Relaxed surfaces of La3Pt4Zn4 (Immm)

Miller indices refer to the conventional cell with roughly a = 4.2 Å, b = 7.6 Å, c = 14.5 Å. A slab's termination, or an adsorbate's site, needn't be the most stable one. Unless it was free, the lattice is the bulk crystal's, which may come from another functional.

A (011) slab (6 La, 8 Pt and 8 Zn atoms), relaxed in r2SCAN:
22
Lattice="4.1386 0 0 2.0693 8.1448 0 0 0 27.2655" pbc="T T F"
La 4.139 0.22 7.896
Zn 2.069 4.916 8.024
Pt 2.069 2.363 8.415
Pt 4.139 6.365 8.76
Zn 2.069 0.515 10.224
La 4.139 3.426 10.299
Zn 2.069 6.387 10.4
Pt 4.139 0.645 11.755
Pt 2.069 4.478 12.223
Zn 2.069 1.867 12.773
La 4.139 6.791 12.808
Zn 4.139 0.359 14.492
La 4.139 3.579 14.458
Pt 2.069 5.892 15.042
Pt 2.069 1.581 15.51
Zn 2.069 3.984 16.866
Zn 4.139 1.71 17.042
La 4.139 6.945 16.967
Pt 4.139 4.005 18.505
Pt 2.069 8.007 18.85
Zn 2.069 5.454 19.242
La 2.069 2.006 19.369

A (011) slab with O added as an adsorbate (12 La, 1 O, 16 Pt and 16 Zn atoms), relaxed in r2SCAN with the first 22 atoms held:
45
Lattice="8.2771 0 0 2.0693 8.1448 0 0 0 27.2655" pbc="T T F"
La 4.139 0.22 6.646
La 8.277 0.22 6.646
Zn 2.069 4.916 6.774
Zn 6.208 4.916 6.774
Pt 2.069 2.363 7.165
Pt 6.208 2.363 7.165
Pt 4.139 6.365 7.51
Pt 8.277 6.365 7.51
Zn 2.069 0.515 8.974
Zn 6.208 0.515 8.974
La 4.139 3.426 9.049
La 8.277 3.426 9.049
Zn 2.069 6.387 9.15
Zn 6.208 6.387 9.15
Pt 4.139 0.645 10.505
Pt 8.277 0.645 10.505
Pt 2.069 4.478 10.973
Pt 6.208 4.478 10.973
Zn 2.069 1.867 11.523
Zn 6.208 1.867 11.523
La 4.139 6.791 11.558
La 8.277 6.791 11.558
La 4.137 3.563 13.18
Zn 4.139 0.343 13.256
Zn 8.281 0.359 13.268
La 8.283 3.577 13.262
Pt 2.085 5.868 13.763
Pt 6.196 5.873 13.768
Pt 2.098 1.575 14.257
Pt 6.181 1.589 14.259
Zn 2.161 3.918 15.621
Zn 6.113 3.936 15.615
La 4.145 6.939 15.738
La 8.263 6.987 15.705
Zn 8.279 1.682 15.812
Zn 4.136 1.778 15.924
Pt 8.269 4.086 16.984
Pt 4.15 4.042 17.289
Pt 2.063 7.882 17.481
Pt 6.209 7.994 17.588
Zn 2.048 5.395 17.917
Zn 6.229 5.457 17.924
La 1.829 2.002 18.472
La 6.447 2.036 18.475
O 8.279 2.008 19.579

A (011) slab (12 La, 16 Pt and 16 Zn atoms), relaxed in r2SCAN with the first 22 atoms held:
44
Lattice="8.2771 0 0 2.0693 8.1448 0 0 0 27.2655" pbc="T T F"
La 4.139 0.22 6.646
La 8.277 0.22 6.646
Zn 2.069 4.916 6.774
Zn 6.208 4.916 6.774
Pt 2.069 2.363 7.165
Pt 6.208 2.363 7.165
Pt 4.139 6.365 7.51
Pt 8.277 6.365 7.51
Zn 2.069 0.515 8.974
Zn 6.208 0.515 8.974
La 4.139 3.426 9.049
La 8.277 3.426 9.049
Zn 2.069 6.387 9.15
Zn 6.208 6.387 9.15
Pt 4.139 0.645 10.505
Pt 8.277 0.645 10.505
Pt 2.069 4.478 10.973
Pt 6.208 4.478 10.973
Zn 2.069 1.867 11.523
Zn 6.208 1.867 11.523
La 4.139 6.791 11.558
La 8.277 6.791 11.558
Zn 4.146 0.367 13.244
La 4.14 3.581 13.213
La 8.284 3.576 13.211
Zn 8.279 0.364 13.251
Pt 2.073 5.892 13.794
Pt 6.215 5.891 13.785
Pt 2.075 1.585 14.26
Pt 6.207 1.59 14.268
Zn 2.071 3.989 15.624
Zn 6.218 3.996 15.619
La 4.146 6.933 15.726
La 8.278 6.94 15.724
Zn 4.138 1.704 15.798
Zn 8.282 1.705 15.793
Pt 4.144 4.009 17.256
Pt 8.286 4.007 17.264
Pt 2.074 8.016 17.612
Pt 6.216 8.009 17.608
Zn 2.08 5.457 18
Zn 6.217 5.456 17.989
La 2.067 1.999 18.127
La 6.217 2.015 18.12

A (011) slab with CO added as an adsorbate (1 C, 12 La, 1 O, 16 Pt and 16 Zn atoms), relaxed in r2SCAN with the first 22 atoms held:
46
Lattice="8.2771 0 0 2.0693 8.1448 0 0 0 27.2655" pbc="T T F"
La 4.139 0.22 6.646
La 8.277 0.22 6.646
Zn 2.069 4.916 6.774
Zn 6.208 4.916 6.774
Pt 2.069 2.363 7.165
Pt 6.208 2.363 7.165
Pt 4.139 6.365 7.51
Pt 8.277 6.365 7.51
Zn 2.069 0.515 8.974
Zn 6.208 0.515 8.974
La 4.139 3.426 9.049
La 8.277 3.426 9.049
Zn 2.069 6.387 9.15
Zn 6.208 6.387 9.15
Pt 4.139 0.645 10.505
Pt 8.277 0.645 10.505
Pt 2.069 4.478 10.973
Pt 6.208 4.478 10.973
Zn 2.069 1.867 11.523
Zn 6.208 1.867 11.523
La 4.139 6.791 11.558
La 8.277 6.791 11.558
Zn 4.135 0.372 13.245
La 4.14 3.579 13.192
La 8.284 3.564 13.213
Zn 8.288 0.354 13.259
Pt 2.074 5.888 13.779
Pt 6.218 5.893 13.772
Pt 2.06 1.587 14.283
Pt 6.215 1.59 14.25
Zn 2.077 3.978 15.597
Zn 6.223 3.986 15.59
La 4.182 6.933 15.688
La 8.297 6.973 15.728
Zn 8.257 1.697 15.842
Zn 4.148 1.752 15.792
Pt 8.282 4.032 17.2
Pt 4.161 4.097 17.2
Pt 6.223 8.057 17.582
Pt 2.094 8.029 17.733
Zn 2.067 5.484 17.906
Zn 6.252 5.505 17.96
La 2.103 2.08 18.181
La 6.175 2.115 18.216
C 8.374 0.785 19.519
O 7.441 1.097 20.223

A (011) slab with CO added as an adsorbate (1 C, 12 La, 1 O, 16 Pt and 16 Zn atoms), relaxed in r2SCAN with the first 22 atoms held:
46
Lattice="8.2771 0 0 2.0693 8.1448 0 0 0 27.2655" pbc="T T F"
La 4.139 0.22 6.646
La 8.277 0.22 6.646
Zn 2.069 4.916 6.774
Zn 6.208 4.916 6.774
Pt 2.069 2.363 7.165
Pt 6.208 2.363 7.165
Pt 4.139 6.365 7.51
Pt 8.277 6.365 7.51
Zn 2.069 0.515 8.974
Zn 6.208 0.515 8.974
La 4.139 3.426 9.049
La 8.277 3.426 9.049
Zn 2.069 6.387 9.15
Zn 6.208 6.387 9.15
Pt 4.139 0.645 10.505
Pt 8.277 0.645 10.505
Pt 2.069 4.478 10.973
Pt 6.208 4.478 10.973
Zn 2.069 1.867 11.523
Zn 6.208 1.867 11.523
La 4.139 6.791 11.558
La 8.277 6.791 11.558
Zn 4.143 0.378 13.245
Zn 8.28 0.356 13.246
La 4.144 3.589 13.185
La 8.274 3.56 13.245
Pt 2.066 5.887 13.757
Pt 6.208 5.908 13.769
Pt 2.058 1.583 14.267
Pt 6.225 1.582 14.264
Zn 2.083 3.993 15.582
Zn 6.202 4.007 15.586
La 4.128 6.966 15.715
La 8.288 6.965 15.712
Zn 4.143 1.752 15.773
Zn 8.278 1.556 15.859
Pt 8.278 4.038 17.184
Pt 4.148 4.1 17.209
Pt 6.217 8.074 17.586
Zn 2.049 5.502 17.909
Zn 6.24 5.516 17.972
Pt 2.074 8.096 17.953
La 2.1 2.125 18.131
La 6.191 2.12 18.128
C 2.103 7.922 19.842
O 2.105 7.709 20.981

A (011) slab (6 La, 8 Pt and 8 Zn atoms), relaxed in RPBE:
22
Lattice="4.1912 0 0 2.0956 8.2817 0 0 0 27.5113" pbc="T T F"
La 4.191 0.277 7.925
Zn 2.096 5.043 7.988
Pt 2.096 2.454 8.424
Pt 4.191 6.546 8.752
Zn 2.096 0.589 10.275
La 4.191 3.531 10.363
Zn 2.096 6.531 10.454
Pt 4.191 0.7 11.847
Pt 2.096 4.618 12.328
Zn 2.096 1.967 12.881
La 4.191 6.966 12.906
Zn 4.191 0.419 14.63
La 4.191 3.702 14.606
Pt 2.096 6.05 15.184
Pt 2.096 1.687 15.664
Zn 2.096 4.137 17.057
La 4.191 7.137 17.148
Zn 4.191 1.798 17.236
Pt 4.191 4.122 18.76
Pt 2.096 8.214 19.087
Zn 2.096 5.625 19.523
La 2.096 2.11 19.586

A (011) slab with H added as an adsorbate (1 H, 12 La, 16 Pt and 16 Zn atoms), relaxed in RPBE with the first 30 atoms held:
45
Lattice="8.3823 0 0 2.0956 8.2817 0 0 0 27.5113" pbc="T T F"
La 4.191 0.277 6.675
La 8.382 0.277 6.675
Zn 2.096 5.043 6.738
Zn 6.287 5.043 6.738
Pt 2.096 2.454 7.174
Pt 6.287 2.454 7.174
Pt 4.191 6.546 7.502
Pt 8.382 6.546 7.502
Zn 2.096 0.589 9.025
Zn 6.287 0.589 9.025
La 4.191 3.531 9.113
La 8.382 3.531 9.113
Zn 2.096 6.531 9.204
Zn 6.287 6.531 9.204
Pt 4.191 0.7 10.597
Pt 8.382 0.7 10.597
Pt 2.096 4.618 11.078
Pt 6.287 4.618 11.078
Zn 2.096 1.967 11.631
Zn 6.287 1.967 11.631
La 4.191 6.966 11.656
La 8.382 6.966 11.656
Zn 4.191 0.419 13.38
Zn 8.382 0.419 13.38
La 4.191 3.702 13.356
La 8.382 3.702 13.356
Pt 2.096 6.05 13.934
Pt 6.287 6.05 13.934
Pt 2.096 1.687 14.414
Pt 6.287 1.687 14.414
Zn 2.115 4.126 15.792
Zn 6.27 4.137 15.792
La 4.151 7.16 15.931
La 8.422 7.168 15.923
Zn 4.192 1.836 16.009
Zn 8.38 1.751 16.008
Pt 8.379 4.17 17.427
Pt 4.2 4.204 17.494
Pt 6.289 8.267 17.854
Pt 2.1 8.274 17.996
Zn 2.082 5.694 18.209
Zn 6.308 5.676 18.253
La 2.063 2.186 18.387
La 6.321 2.167 18.39
H 8.391 1.079 19.447

A (011) slab with H added as an adsorbate (1 H, 12 La, 16 Pt and 16 Zn atoms), relaxed in RPBE with the first 30 atoms held:
45
Lattice="8.3823 0 0 2.0956 8.2817 0 0 0 27.5113" pbc="T T F"
La 4.191 0.277 6.675
La 8.382 0.277 6.675
Zn 2.096 5.043 6.738
Zn 6.287 5.043 6.738
Pt 2.096 2.454 7.174
Pt 6.287 2.454 7.174
Pt 4.191 6.546 7.502
Pt 8.382 6.546 7.502
Zn 2.096 0.589 9.025
Zn 6.287 0.589 9.025
La 4.191 3.531 9.113
La 8.382 3.531 9.113
Zn 2.096 6.531 9.204
Zn 6.287 6.531 9.204
Pt 4.191 0.7 10.597
Pt 8.382 0.7 10.597
Pt 2.096 4.618 11.078
Pt 6.287 4.618 11.078
Zn 2.096 1.967 11.631
Zn 6.287 1.967 11.631
La 4.191 6.966 11.656
La 8.382 6.966 11.656
Zn 4.191 0.419 13.38
Zn 8.382 0.419 13.38
La 4.191 3.702 13.356
La 8.382 3.702 13.356
Pt 2.096 6.05 13.934
Pt 6.287 6.05 13.934
Pt 2.096 1.687 14.414
Pt 6.287 1.687 14.414
Zn 2.156 4.136 15.822
Zn 6.228 4.139 15.827
La 4.191 7.063 15.898
La 8.384 7.127 15.864
Zn 4.19 1.803 15.995
Zn 8.384 1.755 15.98
Pt 8.382 4.038 17.47
Pt 4.193 4.101 17.642
Pt 2.089 8.147 17.828
Pt 6.3 8.169 17.813
Zn 2.012 5.576 18.27
Zn 6.376 5.603 18.253
La 2.088 2.022 18.354
La 6.295 2.019 18.367
H 4.201 3.447 19.231

A (011) slab with OH added as an adsorbate (1 H, 12 La, 1 O, 16 Pt and 16 Zn atoms), relaxed in RPBE with the first 30 atoms held:
46
Lattice="8.3823 0 0 2.0956 8.2817 0 0 0 27.5113" pbc="T T F"
La 4.191 0.277 6.675
La 8.382 0.277 6.675
Zn 2.096 5.043 6.738
Zn 6.287 5.043 6.738
Pt 2.096 2.454 7.174
Pt 6.287 2.454 7.174
Pt 4.191 6.546 7.502
Pt 8.382 6.546 7.502
Zn 2.096 0.589 9.025
Zn 6.287 0.589 9.025
La 4.191 3.531 9.113
La 8.382 3.531 9.113
Zn 2.096 6.531 9.204
Zn 6.287 6.531 9.204
Pt 4.191 0.7 10.597
Pt 8.382 0.7 10.597
Pt 2.096 4.618 11.078
Pt 6.287 4.618 11.078
Zn 2.096 1.967 11.631
Zn 6.287 1.967 11.631
La 4.191 6.966 11.656
La 8.382 6.966 11.656
Zn 4.191 0.419 13.38
Zn 8.382 0.419 13.38
La 4.191 3.702 13.356
La 8.382 3.702 13.356
Pt 2.096 6.05 13.934
Pt 6.287 6.05 13.934
Pt 2.096 1.687 14.414
Pt 6.287 1.687 14.414
Zn 2.028 4.092 15.809
Zn 6.355 4.085 15.813
La 4.17 7.165 15.896
La 8.402 7.158 15.888
Zn 4.189 1.807 15.991
Zn 8.381 1.834 16.076
Pt 4.187 4.215 17.322
Pt 8.393 4.076 17.58
Pt 6.298 8.133 17.735
Pt 2.087 8.218 17.861
Zn 2.081 5.632 18.22
Zn 6.311 5.591 18.208
La 2.269 2.12 18.533
La 6.11 2.109 18.539
O 4.189 2.254 20.081
H 4.19 3.019 20.683

A (011) slab with OH added as an adsorbate (1 H, 12 La, 1 O, 16 Pt and 16 Zn atoms), relaxed in RPBE with the first 30 atoms held:
46
Lattice="8.3823 0 0 2.0956 8.2817 0 0 0 27.5113" pbc="T T F"
La 4.191 0.277 6.675
La 8.382 0.277 6.675
Zn 2.096 5.043 6.738
Zn 6.287 5.043 6.738
Pt 2.096 2.454 7.174
Pt 6.287 2.454 7.174
Pt 4.191 6.546 7.502
Pt 8.382 6.546 7.502
Zn 2.096 0.589 9.025
Zn 6.287 0.589 9.025
La 4.191 3.531 9.113
La 8.382 3.531 9.113
Zn 2.096 6.531 9.204
Zn 6.287 6.531 9.204
Pt 4.191 0.7 10.597
Pt 8.382 0.7 10.597
Pt 2.096 4.618 11.078
Pt 6.287 4.618 11.078
Zn 2.096 1.967 11.631
Zn 6.287 1.967 11.631
La 4.191 6.966 11.656
La 8.382 6.966 11.656
Zn 4.191 0.419 13.38
Zn 8.382 0.419 13.38
La 4.191 3.702 13.356
La 8.382 3.702 13.356
Pt 2.096 6.05 13.934
Pt 6.287 6.05 13.934
Pt 2.096 1.687 14.414
Pt 6.287 1.687 14.414
Zn 2.039 4.095 15.806
Zn 6.345 4.088 15.809
La 8.395 7.15 15.906
La 4.177 7.181 15.895
Zn 4.189 1.792 15.992
Zn 8.382 1.844 16.077
Pt 4.184 4.173 17.351
Pt 8.398 4.115 17.559
Pt 6.293 8.112 17.728
Pt 2.094 8.247 17.874
Zn 6.29 5.582 18.216
Zn 2.1 5.653 18.221
La 2.271 2.149 18.537
La 6.113 2.13 18.535
O 4.194 2.012 20.093
H 4.191 1.275 20.729

A (015) slab (12 La, 16 Pt and 16 Zn atoms), relaxed in r2SCAN+rVV10:
44
Lattice="4.1308 0 0 2.0654 19.948 0 0 0 25.4157" pbc="T T F"
Zn 2.064 11.357 8.082
Pt 2.065 18.697 8.107
La 2.066 5.02 8.387
Zn 4.13 7.476 8.742
Pt 2.065 8.85 8.706
La 2.066 0.795 8.846
Pt 4.129 12.708 8.92
Zn 2.064 14.196 8.921
La 4.131 16.719 8.864
Pt 4.131 2.971 9.392
Zn 4.13 10.098 9.477
Pt 4.132 5.64 10.553
Zn 2.066 18.517 10.622
Pt 2.066 15.902 10.968
La 2.065 11.935 11.056
Zn 4.131 14.342 11.128
Zn 4.131 1.287 11.499
La 2.065 7.77 11.464
Pt 4.131 19.705 11.641
La 2.066 3.641 11.683
Pt 4.13 9.843 12.183
Zn 4.131 17.008 12.152
Pt 4.131 12.74 13.233
Zn 4.131 5.575 13.263
La 2.065 18.941 13.733
Pt 4.13 2.878 13.775
Zn 2.065 1.348 13.917
La 2.066 14.813 13.951
Zn 4.13 8.24 14.288
Pt 2.065 6.68 14.448
La 2.066 10.647 14.36
Zn 2.065 4.066 14.793
Pt 4.13 16.943 14.862
Zn 4.131 12.485 15.939
Pt 4.13 19.611 16.024
Zn 2.067 8.387 16.495
Pt 4.132 9.874 16.496
La 4.131 1.84 16.569
La 4.131 5.864 16.551
Pt 2.066 13.733 16.71
Zn 4.131 15.107 16.673
La 2.065 17.562 17.029
Pt 2.066 3.886 17.308
Zn 2.067 11.225 17.333

A (132) slab (18 La, 24 Pt and 24 Zn atoms), relaxed in r2SCAN+rVV10:
66
Lattice="8.3568 0 0 -1.9798 12.9729 0 0 0 27.6152" pbc="T T F"
Zn 1.148 10.174 8.035
Pt -0.656 8.332 8.09
Pt 3.54 9.393 8.15
Zn 6.993 5.917 8.264
La 6.159 10.838 8.329
La 2.029 6.976 8.801
Zn 5.334 7.922 9.149
La 6.081 2.982 9.276
Zn 2.926 3.731 9.489
Pt 0.434 4.436 9.485
Pt 4.708 5.492 9.603
Zn 4.128 0.457 9.869
Pt 0.272 11.711 9.876
Pt 4.667 12.942 9.923
La 0.961 1.39 10.285
Zn -0.233 9.244 10.357
La 3.106 10.384 10.771
La 7.171 6.338 11.322
Zn 6.376 11.527 11.342
Pt 1.581 7.822 11.542
Zn 4.091 7.029 11.59
Pt 5.749 9.006 11.586
Pt 3.394 2.12 11.747
Pt 7.567 3.3 11.947
Zn 5.068 4.075 11.959
La 1.959 4.792 12.276
Zn 0.75 12.615 12.264
La 6.09 0.854 12.801
Zn 1.05 2.015 13.389
La -0.184 9.779 13.371
Zn 5.11 10.48 13.633
Pt 2.597 11.293 13.572
Pt -1.58 12.47 13.695
Pt 4.392 5.553 13.92
Pt 0.215 6.731 14.043
Zn 6.058 7.544 13.982
Zn 3.741 3.036 14.226
La 2.995 8.244 14.244
La 7.058 4.196 14.814
La 2.833 0.259 15.34
Zn 2.061 5.408 15.351
Zn 8.079 0.976 15.657
Pt 5.581 1.751 15.668
Pt 1.397 2.931 15.868
Pt 5.419 9.018 16.029
Zn -1.28 10.994 16.025
Pt 1.23 10.201 16.073
Zn 4.792 6.496 16.273
La 3.997 11.686 16.294
La -0.294 7.639 16.844
La 3.83 3.66 17.33
Zn 3.044 8.78 17.258
Zn 0.663 4.594 17.747
Pt 6.501 5.082 17.692
Pt 2.539 6.313 17.739
Pt -1.897 12.531 18.012
Pt 4.357 0.614 18.13
Zn 1.865 1.32 18.126
La 7.067 2.068 18.339
Zn 5.834 10.101 18.466
La 0.782 11.048 18.814
La 5.009 7.185 19.286
Zn 4.175 12.106 19.352
Pt -0.728 8.63 19.465
Pt 3.467 9.692 19.525
Zn 1.663 7.849 19.58

A (125) slab (18 La, 24 Pt and 24 Zn atoms), relaxed in r2SCAN+rVV10:
66
Lattice="10.1962 0 0 -2.3042 10.8782 0 0 0 28.6202" pbc="T T F"
Zn 5.15 4.994 8.268
La 0.204 5.621 8.806
Zn 1.171 2.667 9.186
Zn 4.049 2.351 9.313
Pt 2.915 4.586 9.297
Pt 7.396 5.567 9.258
La 7.717 2.677 9.512
Pt 2.167 0.42 9.695
Pt 5.634 10.614 9.876
Zn 2.908 7.02 9.958
La 2.547 10.231 10.075
La 7.758 8.427 10.366
Zn -0.091 0.695 10.935
Pt 0.539 7.485 10.943
Pt 4.79 8.216 11.13
Pt -0.231 3.243 11.345
Pt 5.64 2.189 11.418
La 5.235 5.264 11.443
Zn 8.773 5.568 11.421
Zn 1.648 5.163 11.497
Zn 0.096 9.84 11.877
La 2.556 2.131 12.017
La 7.483 0.004 12.674
Zn 7.75 3.158 12.742
Pt 8.046 9.89 13.08
Pt 2.199 10.813 13.145
Zn -0.822 7.62 13.191
Zn 6.26 7.951 13.255
La 2.699 7.85 13.362
Pt 3.139 4.879 13.581
Pt 7.345 5.602 13.563
Zn -0.047 1.523 13.682
La -0.026 4.638 14.103
La 5.151 2.722 14.518
Zn 5.172 5.837 14.938
Pt 1.986 2.481 15.039
Pt 7.976 1.758 15.057
La 0.122 10.388 15.258
Zn 6.757 10.287 15.365
Zn 3.643 10.618 15.429
Pt 0.622 7.425 15.475
Pt 4.971 8.348 15.54
Zn 7.571 4.201 15.878
La 7.838 7.356 15.946
La 2.569 5.229 16.603
Zn 2.725 8.398 16.743
Zn 3.477 2.197 17.123
Zn 6.548 1.792 17.199
La -0.11 2.096 17.177
Pt -0.515 5.171 17.203
Pt 5.356 4.117 17.276
Pt -1.969 10.022 17.49
Zn 5.216 6.665 17.686
Pt 2.282 10.753 17.677
La 5.259 9.811 18.254
La 0.273 8.007 18.545
Zn 2.217 0.34 18.662
Pt 7.383 7.624 18.744
Pt 2.958 6.94 18.925
La 7.604 4.682 19.108
Pt 2.21 2.774 19.323
Zn 1.075 5.009 19.307
Pt 7.925 1.793 19.362
Zn 3.954 4.693 19.435
La 4.921 1.739 19.814
Zn -0.025 2.365 20.352

A (211) slab (18 La, 24 Pt and 24 Zn atoms), relaxed in r2SCAN+rVV10:
66
Lattice="8.3568 0 0 0.7075 13.4208 0 0 0 26.9668" pbc="T T F"
Zn 2.129 6.613 7.897
La 7.779 4.019 8.002
Pt 3.424 8.741 8.229
Zn 5.944 9.063 8.449
Pt 6.727 11.53 8.364
Zn 2.975 4.054 8.695
La 0.05 0.016 8.814
Zn 5.142 0.476 9.008
Pt 2.767 1.452 9.021
Pt 5.409 4.749 9.309
La 0.728 9.323 9.288
Zn 7.153 6.685 9.455
La 4.115 11.291 9.759
Pt 6.882 2.146 9.915
Pt 1.135 5.455 9.857
Zn 1.036 2.786 10.443
La 4.031 7.12 10.531
Zn 7.099 11.425 10.796
Pt 6.705 8.692 10.918
Pt 1.274 11.826 11.085
Zn 2.212 0.382 11.278
La 4.168 2.714 11.266
Zn 0.744 7.32 11.717
Pt 2.515 9.321 11.836
La 7.275 4.631 11.866
Pt 5.311 12.705 12.102
Zn 2.024 4.932 12.302
Zn 5.024 9.932 12.477
La 7.365 0.686 12.617
Pt 1.599 2.292 12.945
Pt 4.495 5.498 12.989
Zn 6.355 7.37 13.089
La 8.177 9.951 13.259
La 2.867 11.904 13.708
Zn 3.982 1.064 13.878
Pt 5.841 2.936 13.977
Pt 0.381 6.142 14.022
La 2.972 7.748 14.35
Zn 6.02 11.923 14.49
Zn 8.313 3.503 14.665
Pt 5.733 9.15 14.865
La 3.061 3.803 15.101
Pt 8.529 12.535 15.131
Zn 1.236 1.115 15.25
La 6.169 5.72 15.7
Zn 8.125 8.053 15.689
Pt 1.414 10.029 15.882
Pt 4.339 13.163 16.049
Zn 3.945 10.43 16.171
La 6.306 1.314 16.436
Zn 0.944 5.648 16.524
Pt 0.844 2.979 17.11
Pt 3.454 6.288 17.052
La 6.929 10.564 17.207
Zn 3.183 1.749 17.512
Pt 4.928 3.685 17.658
La 1.959 12.532 17.679
Pt 7.569 6.982 17.946
Zn 5.195 7.958 17.959
La 1.93 8.418 18.153
Zn 7.362 4.38 18.271
Zn 5.1 12.792 18.518
Pt 4.317 10.325 18.602
Pt 7.62 13.114 18.738
La 2.557 4.415 18.965
Zn 8.208 1.821 19.07

A (110) slab (18 La, 24 Pt and 24 Zn atoms), relaxed in r2SCAN+rVV10 with the first 26 atoms held:
66
Lattice="8.5121 0 0 0 14.3836 0 0 0 26.4753" pbc="T T F"
La 5.258 1.83 11.432
La 1.002 5.362 11.432
La 1.002 9.021 11.432
La 5.258 12.554 11.432
Zn 8.262 2.505 12.127
Zn 4.006 4.687 12.127
Zn 4.006 9.697 12.127
Zn 8.262 11.878 12.127
Pt 7.581 0 12.505
Pt 3.325 7.192 12.505
La 2.005 0 13.238
Pt 2.005 3.135 13.238
Pt 6.261 4.057 13.238
La 6.261 7.192 13.238
Pt 6.261 10.326 13.238
Pt 2.005 11.249 13.238
Pt 4.94 0 13.971
Pt 0.684 7.192 13.971
Zn 4.259 2.505 14.348
Zn 0.003 4.687 14.348
Zn 0.003 9.697 14.348
Zn 4.259 11.878 14.348
La 7.263 1.83 15.044
La 3.007 5.362 15.044
La 3.007 9.021 15.044
La 7.263 12.554 15.044
La 7.624 9.01 8.089
La 3.368 12.566 8.089
Zn 6.062 2.598 8.649
Zn 1.806 4.594 8.649
Zn 2.229 9.592 8.608
Zn 6.485 11.983 8.608
Pt 5.571 0 9.012
Pt 1.315 7.192 9.012
Pt 4.491 10.336 9.437
Pt 0.235 11.239 9.437
Pt 8.367 3.162 9.652
Pt 4.111 4.03 9.652
La 8.474 0.098 9.771
La 4.218 7.094 9.771
Pt 7.18 7.221 10.336
Pt 2.924 14.355 10.336
Zn 2.201 2.449 10.558
Zn 6.457 4.743 10.558
Zn 6.54 9.699 10.823
Zn 2.284 11.876 10.823
Zn 1.725 2.507 15.652
Zn 5.981 4.684 15.652
Zn 6.064 9.641 15.917
Zn 1.808 11.935 15.917
Pt 1.085 0.029 16.139
Pt 5.341 7.163 16.139
La 8.303 7.29 16.705
La 4.047 14.285 16.705
Pt 8.411 10.353 16.824
Pt 4.154 11.222 16.824
Pt 3.774 3.144 17.039
Pt 8.03 4.047 17.039
Pt 6.95 0 17.464
Pt 2.694 7.192 17.464
Zn 2.203 9.79 17.826
Zn 6.459 11.786 17.826
Zn 6.036 2.4 17.867
Zn 1.78 4.791 17.867
La 0.642 1.818 18.386
La 4.898 5.374 18.386

A (105) slab (30 La, 40 Pt and 40 Zn atoms), relaxed in r2SCAN+rVV10:
110
Lattice="13.1231 0 0 4.221 14.2741 0 0 0 27.4433" pbc="T T F"
La 12.966 0.03 8.209
Pt 7.22 5.619 8.243
Pt 9.219 12.791 8.266
Zn 3.525 0.555 8.73
Zn 4.862 4.827 8.735
La 9.904 4.8 8.716
Zn 5.711 7.597 8.705
Zn 6.865 11.88 8.718
La 11.953 12.013 8.708
Pt 12.166 2.569 9.148
La 1.945 3.409 9.247
Pt 15.124 12.633 9.155
Zn 6.372 0.579 9.317
Zn 7.199 3.176 9.321
Pt 12.82 5.335 9.255
Zn 8.554 7.686 9.296
Pt 14.149 9.995 9.263
La 3.986 10.321 9.271
Zn 9.279 10.311 9.298
Pt 4.797 2.506 9.761
Pt 6.908 9.565 9.764
Pt 3.878 6.661 10.252
La 12.049 8.081 10.322
Pt 5.979 13.743 10.27
La 9.911 0.949 10.379
Zn 14.643 5.903 11.048
La 6.724 5.785 11.087
Zn 15.359 8.515 11.064
La 8.838 12.893 11.085
Zn 13.381 1.439 11.156
Zn 16.768 12.919 11.156
Pt 8.908 3.564 11.314
Pt 9.753 6.445 11.298
Pt 10.988 10.687 11.289
Pt 11.845 13.597 11.298
Zn 3.262 1.459 11.594
Zn 4.065 4.184 11.59
Zn 5.387 8.576 11.611
Zn 6.153 11.26 11.604
La 11.936 4.242 11.729
La 14.002 11.395 11.737
Pt 1.693 3.428 12.237
Pt 3.755 10.47 12.242
La 6.581 1.944 12.512
La 8.7 9.059 12.509
Pt 11.598 0.452 12.789
Pt 13.652 7.58 12.776
La 3.486 6.749 13.301
Zn 9.999 2.421 13.442
Zn 11.248 6.822 13.432
Zn 12.048 9.554 13.445
La 5.616 13.859 13.355
Zn 13.369 13.978 13.457
Pt 4.386 0.343 13.721
Pt 5.601 4.479 13.717
Pt 6.503 7.464 13.726
Pt 7.717 11.6 13.722
Zn 13.179 2.39 13.998
Zn 13.979 5.121 14.012
Zn 15.227 9.522 14.001
Zn 16.078 12.239 13.986
La 8.618 5.194 14.142
La 10.709 12.359 14.088
Pt 11.575 4.363 14.668
Pt 13.628 11.491 14.655
La 3.404 2.884 14.934
La 5.522 9.999 14.931
Pt 8.349 1.473 15.201
Pt 10.41 8.515 15.206
La 11.224 0.548 15.706
La 13.291 7.701 15.714
Zn 5.951 0.683 15.839
Zn 6.717 3.367 15.832
Zn 8.841 10.484 15.85
Zn 8.038 7.759 15.854
Pt 2.35 5.499 16.146
Pt 3.196 8.379 16.13
Pt 4.479 12.62 16.145
Pt 1.116 1.256 16.155
Zn 11.845 10.504 16.288
Zn 12.679 13.299 16.288
Zn 9.868 3.428 16.38
Zn 10.584 6.04 16.395
La 5.38 6.159 16.356
La 7.486 13.324 16.359
La 13.177 3.863 17.122
La 15.315 10.994 17.065
Pt 8.225 5.282 17.191
Pt 10.346 12.475 17.174
Pt 5.195 2.379 17.679
Pt 7.307 9.438 17.682
Zn 2.824 1.632 18.146
Zn 3.55 4.258 18.147
Zn 4.904 8.767 18.122
Zn 5.732 11.364 18.127
La 8.117 1.622 18.173
Pt 11.077 1.948 18.18
Pt 12.407 6.608 18.188
La 10.159 8.534 18.196
Pt 13.061 9.375 18.295
Pt 14.323 13.584 18.289
Zn 5.238 0.063 18.726
Zn 6.393 4.346 18.738
La 2.2 7.144 18.727
Zn 7.242 7.116 18.708
Zn 8.578 11.388 18.713
La 4.371 14.205 18.735
Pt 4.883 6.324 19.201
La 12.261 11.913 19.234
Pt 7.106 13.426 19.178
